Relaxed structures from a DFT study of these cases:
- (cyclopentadienyl)tris(dimethylamido)hafnium adsorbed on a full inhibitor layer of 1,3-dimethylimidazol-2-ylidene (bound by IMe → C5H7N2* + ½ H2; 3.4 per nm²) on bare Cu(111)
- the reaction HfCp(NMe2)3 → C11H22HfN3* + H* (by C-H scission; HfCp(NMe2)3 = (cyclopentadienyl)tris(dimethylamido)hafnium) at a full inhibitor layer of 1,3-dimethylimidazol-2-ylidene (bound by IMe → C5H7N2* + ½ H2; 3.4 per nm²) on bare Cu(111)
- the reaction HfCp(NMe2)3 → Hf(C5H5)(NMe2)2* + NMe2* (HfCp(NMe2)3 = (cyclopentadienyl)tris(dimethylamido)hafnium) at a full inhibitor layer of 1,3-dimethylimidazol-2-ylidene (bound by IMe → C5H7N2* + ½ H2; 3.4 per nm²) on bare Cu(111)
- (cyclopentadienyl)tris(dimethylamido)hafnium adsorbed on a full inhibitor layer of 1,3-dimethylimidazol-2-ylidene (bound by IMe → C5H7N2* + ½ H2; 3.4 per nm²), less one molecule per cell, on bare Cu(111)
- the reaction HfCp(NMe2)3 → C11H22HfN3* + H* (by C-H scission; HfCp(NMe2)3 = (cyclopentadienyl)tris(dimethylamido)hafnium) at a full inhibitor layer of 1,3-dimethylimidazol-2-ylidene (bound by IMe → C5H7N2* + ½ H2; 3.4 per nm²), less one molecule per cell, on bare Cu(111)
- the reaction HfCp(NMe2)3 → Hf(C5H5)(NMe2)2* + NMe2* (HfCp(NMe2)3 = (cyclopentadienyl)tris(dimethylamido)hafnium) at a full inhibitor layer of 1,3-dimethylimidazol-2-ylidene (bound by IMe → C5H7N2* + ½ H2; 3.4 per nm²), less one molecule per cell, on bare Cu(111)

They can include metastable forms and reference structures, such as a clean host or a free molecule. Learned potentials proposed many of the starting structures, and made any amorphous part.

A slab (C36Cu108H58HfN13), relaxed in r2SCAN+rVV10 with the first 54 atoms held:
216
Lattice="13.0813 0 0 -6.5407 11.3288 0 0 0 30" pbc="T T F"
Cu 2.907 0 6
Cu 7.267 0 6
Cu 11.628 0 6
Cu 0.727 1.259 6
Cu 5.087 1.259 6
Cu 9.448 1.259 6
Cu -1.454 2.518 6
Cu 2.907 2.518 6
Cu 7.267 2.518 6
Cu 0.727 3.776 6
Cu 5.087 3.776 6
Cu 9.448 3.776 6
Cu -1.454 5.035 6
Cu 2.907 5.035 6
Cu 7.267 5.035 6
Cu -3.634 6.294 6
Cu 0.727 6.294 6
Cu 5.087 6.294 6
Cu -1.454 7.553 6
Cu 2.907 7.553 6
Cu 7.267 7.553 6
Cu -3.634 8.811 6
Cu 0.727 8.811 6
Cu 5.087 8.811 6
Cu -5.814 10.07 6
Cu -1.453 10.07 6
Cu 2.907 10.07 6
Cu 1.454 0 8.056
Cu 5.814 0 8.056
Cu 10.174 0 8.056
Cu -0.727 1.259 8.056
Cu 3.634 1.259 8.056
Cu 7.994 1.259 8.056
Cu 1.454 2.518 8.056
Cu 5.814 2.518 8.056
Cu 10.174 2.518 8.056
Cu -0.727 3.776 8.056
Cu 3.634 3.776 8.056
Cu 7.994 3.776 8.056
Cu -2.907 5.035 8.056
Cu 1.454 5.035 8.056
Cu 5.814 5.035 8.056
Cu -0.727 6.294 8.056
Cu 3.634 6.294 8.056
Cu 7.994 6.294 8.056
Cu -2.907 7.553 8.056
Cu 1.454 7.553 8.056
Cu 5.814 7.553 8.056
Cu -5.087 8.811 8.056
Cu -0.727 8.811 8.056
Cu 3.634 8.811 8.056
Cu -2.907 10.07 8.056
Cu 1.454 10.07 8.056
Cu 5.814 10.07 8.056
Cu 0.004 0.006 10.098
Cu 10.89 1.233 10.079
Cu 6.546 1.253 10.087
Cu 0.017 2.496 10.137
Cu 4.335 2.509 10.129
Cu 8.711 2.482 10.091
Cu 6.531 3.762 10.051
Cu 10.905 3.753 10.062
Cu 0.013 5.005 10.073
Cu 4.356 5.005 10.093
Cu 8.711 5.052 10.126
Cu -2.202 6.272 10.101
Cu 2.184 6.262 10.078
Cu 6.533 6.263 10.099
Cu 4.34 7.534 10.073
Cu 0.004 7.57 10.095
Cu -2.192 8.794 10.08
Cu 6.533 8.79 10.06
Cu -4.363 10.039 10.072
Cu 4.322 10.049 10.102
Cu 0.008 10.063 10.131
Cu -2.189 11.318 10.069
Cu 2.147 1.282 10.185
Cu 2.171 3.757 10.212
Cu -4.342 7.534 10.162
Cu 2.14 8.839 10.192
Cu 2.173 11.313 10.211
Cu 9.47 3.777 12.04
Cu 0.733 6.285 12.036
Cu 7.255 10 12.044
Cu 5.073 1.201 12.09
Cu 11.609 2.499 12.069
Cu 7.27 2.559 12.112
Cu 5.128 3.752 12.139
Cu -1.455 5.015 12.069
Cu 5.092 6.307 12.108
Cu -1.466 7.504 12.063
Cu 2.895 7.542 12.07
Cu 7.247 7.511 12.123
Cu 5.105 8.763 12.091
Cu -1.495 10.036 12.068
Cu -3.655 11.296 12.06
Cu 5.078 11.277 12.07
Cu 7.214 0.05 12.21
Cu 9.482 1.295 12.206
Cu 0.678 3.774 12.244
Cu 7.252 5.021 12.169
Cu 2.957 5.058 12.188
Cu -3.634 8.818 12.212
Cu 0.665 1.163 12.35
Cu 2.955 2.453 12.352
Cu 9.448 6.247 12.368
Cu 0.656 8.792 12.356
Cu 2.954 10.022 12.356
H 6.561 3.756 13.145
C 6.618 0.319 14.109
C 3.481 5.194 14.098
C 9.792 1.456 14.161
C 0.22 3.85 14.185
H 9.899 3.945 14.229
C -3.339 8.992 14.167
C 0.182 9.14 14.246
H 6.586 10.024 14.185
H 2.786 0.172 14.334
H 5.664 0.826 14.31
C 0.189 1.34 14.26
C 3.288 2.712 14.274
C -3.422 6.509 14.299
H 0.612 6.555 14.296
C 3.187 10.3 14.286
H -0.704 4.392 14.421
H 4.427 5.691 14.35
H 2.667 7.712 14.361
H -2.428 9.525 14.44
H 8.96 2.049 14.547
H 10.714 1.96 14.457
H 2.682 5.791 14.539
H 7.382 0.937 14.586
H -4.183 9.554 14.561
H 1.039 4.393 14.662
N 3.469 3.938 14.824
N 0.042 10.37 14.822
N 9.765 0.192 14.874
N 0.116 2.559 14.862
N -3.315 7.73 14.881
H 6.68 6.249 15.142
H 4.294 7.685 15.054
C 9.612 4.225 15.248
H -0.922 6.437 15.167
C 0.089 6.84 15.215
C 3.265 8.01 15.227
C 6.496 10.348 15.227
N -0.028 0.462 15.291
C 3.144 0.454 15.327
N 0.064 8.278 15.301
N 3.184 9.438 15.347
N 3.255 1.884 15.362
H 8.576 3.923 15.417
N 9.742 5.648 15.356
H -2.431 11.312 15.508
H 6.227 4.507 15.633
H 5.556 9.973 15.629
H 7.324 9.932 15.808
C 6.399 5.536 15.915
H 10.279 3.729 15.955
H 2.434 0.122 16.085
H 0.608 6.426 16.081
H 2.875 7.544 16.134
C 9.761 0.099 16.249
C -0.111 2.444 16.214
C 3.528 3.885 16.197
C -3.189 7.635 16.249
C -0.135 10.269 16.185
C -0.203 1.122 16.488
C 3.389 2.582 16.539
C -0.126 8.95 16.489
H 6.921 2.585 16.608
C -3.205 6.314 16.552
C 3.204 10.108 16.551
H 3.673 4.766 16.796
H 7.334 7.737 16.85
H -0.208 11.142 16.812
H 9.752 0.973 16.878
H -0.175 3.31 16.852
H -3.07 8.508 16.867
H 5.571 7.839 16.997
N 6.374 5.895 17.21
H 12.689 0.593 17.407
C 6.467 7.348 17.395
H -0.228 8.432 17.428
H 3.332 2.098 17.498
H -3.128 5.796 17.492
H 3.172 9.59 17.495
C 7.063 2.644 17.679
H 9.037 3.662 17.882
C 8.176 3.215 18.353
H 5.228 1.673 18.46
H 2.67 5.807 18.546
H 6.566 7.596 18.451
C 6.17 2.156 18.658
H 4.167 6.71 18.846
Hf 6.229 4.691 18.957
C 3.513 5.93 19.246
H 2.485 3.51 19.324
N 4.238 4.685 19.439
H 8.729 6.176 19.417
C 7.958 3.08 19.746
C 6.715 2.428 19.934
C 3.35 3.684 19.985
H 3.865 2.734 20.125
H 3.093 6.302 20.193
C 8.237 6.48 20.346
N 6.873 6.001 20.385
H 8.279 7.58 20.386
H 8.615 3.427 20.529
H 6.262 2.191 20.886
H 2.945 3.994 20.961
H 8.838 6.102 21.189
H 5.19 6.026 21.629
C 6.213 6.403 21.607
H 6.179 7.499 21.701
H 6.736 6.024 22.499

A slab (C36Cu108H58HfN13, net moment 1 μB), relaxed in r2SCAN+rVV10 with the first 54 atoms held:
216
Lattice="13.0813 0 0 -6.5407 11.3288 0 0 0 30" pbc="T T F"
Cu 2.907 0 6
Cu 7.267 0 6
Cu 11.628 0 6
Cu 0.727 1.259 6
Cu 5.087 1.259 6
Cu 9.448 1.259 6
Cu -1.454 2.518 6
Cu 2.907 2.518 6
Cu 7.267 2.518 6
Cu 0.727 3.776 6
Cu 5.087 3.776 6
Cu 9.448 3.776 6
Cu -1.454 5.035 6
Cu 2.907 5.035 6
Cu 7.267 5.035 6
Cu -3.634 6.294 6
Cu 0.727 6.294 6
Cu 5.087 6.294 6
Cu -1.454 7.553 6
Cu 2.907 7.553 6
Cu 7.267 7.553 6
Cu -3.634 8.811 6
Cu 0.727 8.811 6
Cu 5.087 8.811 6
Cu -5.814 10.07 6
Cu -1.453 10.07 6
Cu 2.907 10.07 6
Cu 1.454 0 8.056
Cu 5.814 0 8.056
Cu 10.174 0 8.056
Cu -0.727 1.259 8.056
Cu 3.634 1.259 8.056
Cu 7.994 1.259 8.056
Cu 1.454 2.518 8.056
Cu 5.814 2.518 8.056
Cu 10.174 2.518 8.056
Cu -0.727 3.776 8.056
Cu 3.634 3.776 8.056
Cu 7.994 3.776 8.056
Cu -2.907 5.035 8.056
Cu 1.454 5.035 8.056
Cu 5.814 5.035 8.056
Cu -0.727 6.294 8.056
Cu 3.634 6.294 8.056
Cu 7.994 6.294 8.056
Cu -2.907 7.553 8.056
Cu 1.454 7.553 8.056
Cu 5.814 7.553 8.056
Cu -5.087 8.811 8.056
Cu -0.727 8.811 8.056
Cu 3.634 8.811 8.056
Cu -2.907 10.07 8.056
Cu 1.454 10.07 8.056
Cu 5.814 10.07 8.056
Cu 6.531 3.763 10.049
Cu 0.004 0.007 10.097
Cu 10.89 1.233 10.078
Cu 6.545 1.254 10.086
Cu 0.017 2.498 10.133
Cu 4.336 2.509 10.131
Cu 8.71 2.483 10.09
Cu 10.906 3.754 10.062
Cu 0.012 5.009 10.069
Cu 4.356 5.007 10.093
Cu 8.711 5.053 10.125
Cu -2.202 6.272 10.103
Cu 2.186 6.262 10.078
Cu 6.535 6.266 10.097
Cu 4.34 7.536 10.072
Cu 0.003 7.572 10.095
Cu -2.194 8.795 10.082
Cu 6.533 8.791 10.06
Cu -4.362 10.038 10.075
Cu 4.322 10.05 10.101
Cu 0.008 10.063 10.131
Cu -2.19 11.319 10.069
Cu 2.147 1.282 10.182
Cu 2.172 3.758 10.21
Cu -4.341 7.535 10.168
Cu 2.139 8.839 10.191
Cu 2.172 11.313 10.208
Cu 9.469 3.777 12.038
Cu 0.734 6.293 12.033
Cu 7.255 10.005 12.043
Cu 5.073 1.201 12.09
Cu 11.609 2.498 12.065
Cu 7.269 2.56 12.11
Cu 5.127 3.754 12.139
Cu -1.453 5.016 12.074
Cu 5.094 6.31 12.103
Cu -1.465 7.507 12.065
Cu 2.897 7.543 12.068
Cu 7.249 7.515 12.125
Cu 5.107 8.766 12.091
Cu -1.497 10.038 12.067
Cu -3.658 11.296 12.06
Cu 5.08 11.278 12.069
Cu 7.215 0.052 12.207
Cu 9.481 1.296 12.202
Cu 0.678 3.786 12.23
Cu 7.252 5.023 12.163
Cu 2.961 5.058 12.19
Cu -3.635 8.818 12.23
Cu 0.665 1.177 12.339
Cu 2.953 2.453 12.349
Cu 2.953 10.023 12.346
Cu 9.45 6.245 12.376
Cu 0.655 8.796 12.364
H 6.56 3.757 13.14
C 6.613 0.329 14.105
C 3.456 5.181 14.108
C 0.188 1.384 14.241
C 9.784 1.452 14.158
C 0.193 3.891 14.163
H 9.886 3.921 14.234
C -3.306 8.972 14.185
H 6.972 10.084 14.234
H 2.756 0.154 14.331
H 5.65 0.824 14.297
C 3.269 2.699 14.275
C -3.399 6.489 14.309
H 0.535 6.573 14.274
C 0.197 9.151 14.258
C 3.187 10.297 14.273
H -0.729 4.438 14.396
H 4.397 5.681 14.364
H 2.635 7.7 14.374
H -2.387 9.501 14.443
H 8.95 2.04 14.545
H 10.705 1.959 14.453
H 2.651 5.775 14.543
H 7.364 0.961 14.583
H 1.013 4.433 14.639
H -4.136 9.531 14.609
N 0.087 2.602 14.841
N 3.447 3.923 14.83
N 0.051 10.383 14.827
N 9.766 0.186 14.866
N -3.271 7.706 14.893
H 4.308 7.694 14.94
H 6.729 6.093 15.021
C 3.291 8.004 15.194
C 6.548 10.392 15.195
C 3.138 0.435 15.315
N -0.005 0.504 15.274
C 9.615 4.203 15.256
H -0.87 6.438 15.343
C 0.131 6.857 15.25
N 0.091 8.296 15.322
N 3.206 9.429 15.329
H 5.538 9.99 15.256
N 3.237 1.866 15.358
H 8.577 3.915 15.437
N 9.766 5.623 15.363
H -2.428 11.301 15.467
H 6.198 4.431 15.685
C 6.423 5.473 15.86
H 10.284 3.697 15.955
H 0.768 6.46 16.045
H 7.151 9.988 16.01
H 2.453 0.091 16.09
H 2.979 7.53 16.126
C 9.787 0.086 16.24
C -0.136 2.485 16.193
C 3.51 3.862 16.204
C -0.118 10.292 16.191
C -3.126 7.607 16.259
C -0.198 1.16 16.47
C 3.375 2.557 16.539
H 7.353 7.742 16.48
C -0.097 8.975 16.506
C 3.244 10.093 16.535
C -3.155 6.286 16.559
H 6.734 2.575 16.801
H -0.212 3.35 16.83
H 3.659 4.739 16.809
H 5.617 7.912 16.777
H -0.201 11.169 16.812
H 9.787 0.956 16.873
H -2.997 8.477 16.879
N 6.404 5.976 17.128
C 6.535 7.436 17.141
H 12.712 0.628 17.39
H -0.187 8.464 17.45
H 3.324 2.065 17.494
H -3.067 5.763 17.496
H 3.235 9.57 17.477
C 6.91 2.732 17.856
H 8.914 3.699 17.894
H 6.738 7.801 18.147
H 2.679 6.08 18.297
C 8.059 3.326 18.436
H 4.186 6.979 18.557
H 5.063 1.921 18.786
C 6.029 2.385 18.903
Hf 6.187 4.944 18.936
C 3.5 6.26 19.013
H 2.452 3.825 19.241
H 8.732 6.346 19.33
N 4.186 5.028 19.366
C 7.883 3.344 19.841
H 3.053 6.738 19.898
C 3.249 4.097 19.952
C 6.623 2.765 20.13
H 8.312 7.868 20.116
C 8.229 6.773 20.203
H 3.749 3.182 20.27
N 6.846 6.35 20.256
H 8.577 3.744 20.565
H 2.753 4.53 20.835
H 6.191 2.648 21.113
H 8.792 6.474 21.101
H 6.166 8.029 21.342
H 5.128 6.591 21.426
C 6.163 6.928 21.392
H 6.644 6.651 22.344

A slab (C31Cu108H51HfN11), relaxed in r2SCAN+rVV10 with the first 54 atoms held:
202
Lattice="13.0813 0 0 -6.5407 11.3288 0 0 0 30" pbc="T T F"
Cu 2.907 0 6
Cu 7.267 0 6
Cu 11.628 0 6
Cu 0.727 1.259 6
Cu 5.087 1.259 6
Cu 9.448 1.259 6
Cu -1.454 2.518 6
Cu 2.907 2.518 6
Cu 7.267 2.518 6
Cu 0.727 3.776 6
Cu 5.087 3.776 6
Cu 9.448 3.776 6
Cu -1.454 5.035 6
Cu 2.907 5.035 6
Cu 7.267 5.035 6
Cu -3.634 6.294 6
Cu 0.727 6.294 6
Cu 5.087 6.294 6
Cu -1.454 7.553 6
Cu 2.907 7.553 6
Cu 7.267 7.553 6
Cu -3.634 8.811 6
Cu 0.727 8.811 6
Cu 5.087 8.811 6
Cu -5.814 10.07 6
Cu -1.453 10.07 6
Cu 2.907 10.07 6
Cu 1.454 0 8.056
Cu 5.814 0 8.056
Cu 10.174 0 8.056
Cu -0.727 1.259 8.056
Cu 3.634 1.259 8.056
Cu 7.994 1.259 8.056
Cu 1.454 2.518 8.056
Cu 5.814 2.518 8.056
Cu 10.174 2.518 8.056
Cu -0.727 3.776 8.056
Cu 3.634 3.776 8.056
Cu 7.994 3.776 8.056
Cu -2.907 5.035 8.056
Cu 1.454 5.035 8.056
Cu 5.814 5.035 8.056
Cu -0.727 6.294 8.056
Cu 3.634 6.294 8.056
Cu 7.994 6.294 8.056
Cu -2.907 7.553 8.056
Cu 1.454 7.553 8.056
Cu 5.814 7.553 8.056
Cu -5.087 8.811 8.056
Cu -0.727 8.811 8.056
Cu 3.634 8.811 8.056
Cu -2.907 10.07 8.056
Cu 1.454 10.07 8.056
Cu 5.814 10.07 8.056
Cu 0.002 0.012 10.113
Cu 2.141 1.244 10.097
Cu 6.543 1.232 10.083
Cu 10.903 1.245 10.085
Cu 4.352 2.526 10.094
Cu 8.709 2.506 10.072
Cu 2.163 3.771 10.094
Cu 6.5 3.758 10.105
Cu 10.903 3.759 10.082
Cu 0.001 5.008 10.099
Cu 8.722 5.051 10.119
Cu -2.21 6.274 10.108
Cu 2.178 6.279 10.087
Cu 6.519 6.279 10.098
Cu 4.363 7.51 10.116
Cu -0.001 7.568 10.108
Cu -2.196 8.796 10.086
Cu 2.151 8.795 10.128
Cu 6.528 8.785 10.075
Cu -4.366 10.033 10.089
Cu 4.348 10.052 10.075
Cu -2.192 11.303 10.062
Cu 2.165 11.316 10.096
Cu 0.016 2.513 10.17
Cu 4.374 5.019 10.169
Cu -4.34 7.538 10.166
Cu 0.023 10.056 10.159
Cu 5.061 1.203 12.038
Cu 2.881 0 12.065
Cu 9.466 1.261 12.102
Cu 2.869 2.486 12.064
Cu 7.267 2.525 12.077
Cu 11.597 2.501 12.139
Cu 9.447 3.741 12.093
Cu -1.473 5.003 12.094
Cu 2.885 5.041 12.113
Cu 7.247 5.004 12.075
Cu 0.719 6.296 12.076
Cu -1.468 7.514 12.064
Cu 2.894 7.532 12.121
Cu 7.244 7.546 12.101
Cu 5.063 8.809 12.103
Cu 2.913 10.043 12.105
Cu 7.233 10.019 12.064
Cu -1.46 10.061 12.085
Cu 5.045 11.304 12.107
Cu 7.292 0.062 12.226
Cu -3.615 8.866 12.246
Cu 0.675 1.19 12.319
Cu 5.037 3.677 12.299
Cu 0.739 3.799 12.269
Cu 5.104 6.288 12.307
Cu 9.423 6.258 12.349
Cu 0.711 8.791 12.366
C 7.579 0.227 14.194
C 4.964 3.739 14.241
C 1.076 3.855 14.238
C -3.225 9.021 14.205
H 5.015 0.93 14.296
C 0.741 1.381 14.252
C 5.402 6.206 14.286
C -3.805 6.588 14.266
C 0.453 9.135 14.274
H 8.647 0.324 14.423
H -2.166 9.182 14.433
H 0.721 6.481 14.539
H 7.314 9.854 14.458
H 7.084 1.092 14.645
H 9.551 3.839 14.594
H 7.806 4.139 14.586
H 0.225 4.41 14.642
H 1.989 4.367 14.566
H 6.367 6.61 14.613
H 3.354 1.376 14.707
H -1.035 6.622 14.732
H 4.624 6.85 14.703
H -3.765 9.851 14.67
H 5.682 10.48 14.687
N 1.042 2.546 14.883
N 5.237 4.89 14.912
N -3.634 7.791 14.884
N 0.553 10.357 14.869
C 4.39 1.426 15.047
C 8.731 4.314 15.143
H 4.328 8.946 15.103
C 6.681 10.448 15.125
N 4.804 2.803 15.229
C -0.07 6.874 15.182
N 0.645 0.469 15.268
N 8.986 5.73 15.29
N 0.103 8.303 15.301
H 3.181 10.211 15.554
H 9.968 1.46 15.73
H 2.726 8.502 15.682
C 3.547 9.22 15.826
H 4.49 0.901 15.996
H 8.651 3.874 16.134
H 6.634 9.983 16.11
C 1.147 2.364 16.245
H 0.007 6.425 16.173
C -3.826 7.685 16.243
C 0.267 10.286 16.212
C 5.273 4.674 16.272
C 0.893 1.055 16.49
C 4.995 3.362 16.474
C 8.959 6.386 16.501
C -0.025 8.99 16.487
H 11.305 0.724 16.617
C 10.449 1.401 16.716
H 0.331 11.151 16.847
H 7.856 1.912 16.921
H 1.379 3.179 16.909
H 5.467 7.67 16.937
H -3.729 8.535 16.897
H 10.856 2.395 16.955
H 5.498 5.461 16.968
N 4.037 9.201 17.19
H 3.831 7.099 17.308
H 0.793 0.505 17.409
H 4.909 2.784 17.378
H 8.733 5.875 17.422
H -0.309 8.501 17.404
C 4.562 7.897 17.523
N 9.528 0.927 17.745
C 8.393 1.801 17.876
H 8.692 2.816 18.189
H 7.688 1.422 18.617
H 4.829 7.828 18.582
Hf 3.766 10.607 18.636
H 6.618 9.296 18.852
H -5.338 10.627 19.146
H 1.89 8.138 19.197
H 0.615 10.495 19.191
N 5.692 11.155 19.161
C 6.757 10.217 19.424
H 0.321 1.561 19.475
H 11.654 1.789 19.624
C -0.612 1.088 19.825
C 2.172 9.015 19.761
C 1.508 10.261 19.751
H 6.831 9.947 20.493
C 3.303 9.136 20.603
C 2.218 11.146 20.603
H 8.51 0.85 20.798
H 4.024 8.36 20.817
H -0.52 0.981 20.92
C 3.324 10.451 21.13
H 4.072 10.854 21.796

A slab (C31Cu108H51HfN11), relaxed in r2SCAN+rVV10 with the first 54 atoms held:
202
Lattice="13.0813 0 0 -6.5407 11.3288 0 0 0 30" pbc="T T F"
Cu 2.907 0 6
Cu 7.267 0 6
Cu 11.628 0 6
Cu 0.727 1.259 6
Cu 5.087 1.259 6
Cu 9.448 1.259 6
Cu -1.454 2.518 6
Cu 2.907 2.518 6
Cu 7.267 2.518 6
Cu 0.727 3.776 6
Cu 5.087 3.776 6
Cu 9.448 3.776 6
Cu -1.454 5.035 6
Cu 2.907 5.035 6
Cu 7.267 5.035 6
Cu -3.634 6.294 6
Cu 0.727 6.294 6
Cu 5.087 6.294 6
Cu -1.454 7.553 6
Cu 2.907 7.553 6
Cu 7.267 7.553 6
Cu -3.634 8.811 6
Cu 0.727 8.811 6
Cu 5.087 8.811 6
Cu -5.814 10.07 6
Cu -1.453 10.07 6
Cu 2.907 10.07 6
Cu 1.454 0 8.056
Cu 5.814 0 8.056
Cu 10.174 0 8.056
Cu -0.727 1.259 8.056
Cu 3.634 1.259 8.056
Cu 7.994 1.259 8.056
Cu 1.454 2.518 8.056
Cu 5.814 2.518 8.056
Cu 10.174 2.518 8.056
Cu -0.727 3.776 8.056
Cu 3.634 3.776 8.056
Cu 7.994 3.776 8.056
Cu -2.907 5.035 8.056
Cu 1.454 5.035 8.056
Cu 5.814 5.035 8.056
Cu -0.727 6.294 8.056
Cu 3.634 6.294 8.056
Cu 7.994 6.294 8.056
Cu -2.907 7.553 8.056
Cu 1.454 7.553 8.056
Cu 5.814 7.553 8.056
Cu -5.087 8.811 8.056
Cu -0.727 8.811 8.056
Cu 3.634 8.811 8.056
Cu -2.907 10.07 8.056
Cu 1.454 10.07 8.056
Cu 5.814 10.07 8.056
Cu 0.001 0.011 10.112
Cu 2.139 1.244 10.097
Cu 6.542 1.231 10.083
Cu 10.903 1.245 10.083
Cu 4.352 2.525 10.093
Cu 8.708 2.505 10.071
Cu 2.164 3.771 10.091
Cu 6.5 3.758 10.105
Cu 10.901 3.758 10.082
Cu 0.001 5.008 10.097
Cu 8.721 5.051 10.12
Cu -2.212 6.273 10.106
Cu 2.177 6.278 10.087
Cu 6.519 6.278 10.098
Cu 4.361 7.509 10.116
Cu -0.003 7.567 10.108
Cu -2.199 8.796 10.088
Cu 2.146 8.794 10.132
Cu 6.526 8.785 10.075
Cu -4.368 10.033 10.087
Cu 4.345 10.051 10.075
Cu -2.193 11.302 10.062
Cu 2.163 11.316 10.096
Cu 0.015 2.514 10.168
Cu 4.374 5.018 10.167
Cu -4.342 7.538 10.165
Cu 0.021 10.054 10.159
Cu 5.06 1.201 12.038
Cu 2.878 0 12.062
Cu 9.465 1.26 12.1
Cu 2.87 2.486 12.063
Cu 7.267 2.522 12.076
Cu 11.597 2.501 12.141
Cu 9.446 3.739 12.093
Cu -1.472 5 12.09
Cu 2.888 5.043 12.112
Cu 7.249 5.004 12.076
Cu 0.718 6.295 12.076
Cu -1.473 7.512 12.061
Cu 2.889 7.533 12.126
Cu 7.242 7.547 12.1
Cu 5.059 8.809 12.101
Cu 2.906 10.04 12.106
Cu 7.23 10.02 12.064
Cu -1.465 10.058 12.086
Cu 5.04 11.302 12.104
Cu 7.289 0.053 12.224
Cu -3.623 8.866 12.245
Cu 0.672 1.191 12.319
Cu 5.04 3.676 12.296
Cu 0.744 3.798 12.257
Cu 5.107 6.287 12.301
Cu 9.426 6.257 12.351
Cu 0.697 8.783 12.388
C 7.572 0.209 14.191
C 4.976 3.741 14.238
C 1.122 3.863 14.218
H -0.446 6.61 14.242
C -3.274 9.035 14.208
H 4.997 0.927 14.307
C 0.712 1.4 14.251
C 5.431 6.203 14.276
C -3.787 6.586 14.27
C 0.387 9.128 14.296
H 8.64 0.297 14.422
H -2.224 9.231 14.447
H 2.06 4.337 14.533
H 7.247 9.853 14.536
H 7.087 1.085 14.633
H 9.639 3.84 14.627
H 7.889 4.102 14.573
H 0.303 4.463 14.622
H 6.395 6.611 14.604
H 5.624 10.532 14.616
H 3.341 1.4 14.704
H 4.65 6.847 14.69
H -3.846 9.849 14.664
N 1.032 2.563 14.876
N 5.267 4.888 14.905
N -3.651 7.795 14.886
N 0.53 10.353 14.878
C 4.375 1.437 15.051
H 4.288 8.932 15.097
C 6.586 10.488 15.132
N 4.808 2.808 15.228
C 8.796 4.301 15.152
N 0.574 0.5 15.272
N 9.016 5.724 15.294
C -0.197 6.893 15.271
N -0.002 8.323 15.333
H 3.127 10.184 15.547
H 0.716 6.373 15.568
H 9.913 1.441 15.747
H 2.681 8.471 15.651
C 3.496 9.192 15.813
H -1.022 6.607 15.927
H 4.461 0.916 16.004
H 8.699 3.868 16.145
H 6.445 10.06 16.126
C 1.106 2.391 16.241
C -3.853 7.688 16.243
C 0.245 10.308 16.221
C 5.306 4.675 16.265
C 0.814 1.092 16.493
C 5.011 3.368 16.471
C 8.962 6.383 16.503
C -0.093 9.027 16.512
H 11.241 0.657 16.604
C 10.406 1.356 16.726
H 0.329 11.18 16.844
H 1.344 3.207 16.902
H 5.399 7.634 16.925
H -3.787 8.543 16.895
H 7.832 1.924 16.963
H 10.846 2.336 16.971
H 5.543 5.461 16.959
N 3.97 9.163 17.183
H 3.76 7.061 17.284
H 0.676 0.553 17.416
H 4.916 2.795 17.378
H 8.736 5.87 17.423
H -0.394 8.559 17.435
C 4.491 7.856 17.509
N 9.49 0.894 17.762
C 8.376 1.791 17.912
H 8.701 2.797 18.23
H 4.755 7.778 18.569
Hf 3.71 10.557 18.638
H 7.669 1.423 18.657
H 6.584 9.245 18.727
H -5.378 10.572 19.062
H 1.793 8.104 19.169
H 0.551 10.477 19.195
N 5.647 11.076 19.154
C 6.728 10.137 19.343
H 0.258 1.484 19.524
C 2.088 8.969 19.742
C 1.443 10.225 19.749
H 11.596 1.67 19.752
C 12.43 0.973 19.881
H 6.83 9.812 20.394
C 3.224 9.064 20.582
C 2.168 11.09 20.609
H 8.475 0.794 20.817
H 3.934 8.276 20.787
H 12.566 0.805 20.963
C 3.265 10.373 21.124
H 4.021 10.757 21.793
